Relaxed structures from a DFT study of the gas-phase addition MoO2Br2 + N2H4 → MoO(NH2NH)(OH)Br2

They can include metastable forms and fragments. Learned potentials proposed many of the starting structures.

A free molecule (2 Br, 4 H, 1 Mo, 2 N and 2 O atoms, singlet), relaxed in ωB97X-D3(BJ):
11
pbc="F F F"
Mo -0.431 0.099 0.429
Br 0.051 2.579 0.32
Br -1.934 -1.658 -0.5
N 0.891 0.249 -1.013
H 1.746 0.793 -0.995
N 1.002 -1.084 -0.738
H 1.834 -1.423 -0.265
H 0.581 -1.711 -1.417
O -2.041 0.766 1.156
H -2.129 1.722 1.258
O 0.43 -0.334 1.764

The reactants' complex (2 Br, 4 H, 1 Mo, 2 N and 2 O atoms, singlet), relaxed in ωB97X-D3(BJ):
11
pbc="F F F"
Mo -1.017 0.772 0.218
Br -2.979 2.153 0.546
Br -2.21 -0.524 -1.544
O 0.187 1.863 -0.169
O -0.723 0.126 1.73
N 1.778 -0.712 0.202
H 1.57 -0.783 1.197
H 2.109 0.243 0.076
N 0.497 -0.761 -0.458
H 0.662 -0.676 -1.459
H 0.124 -1.701 -0.338
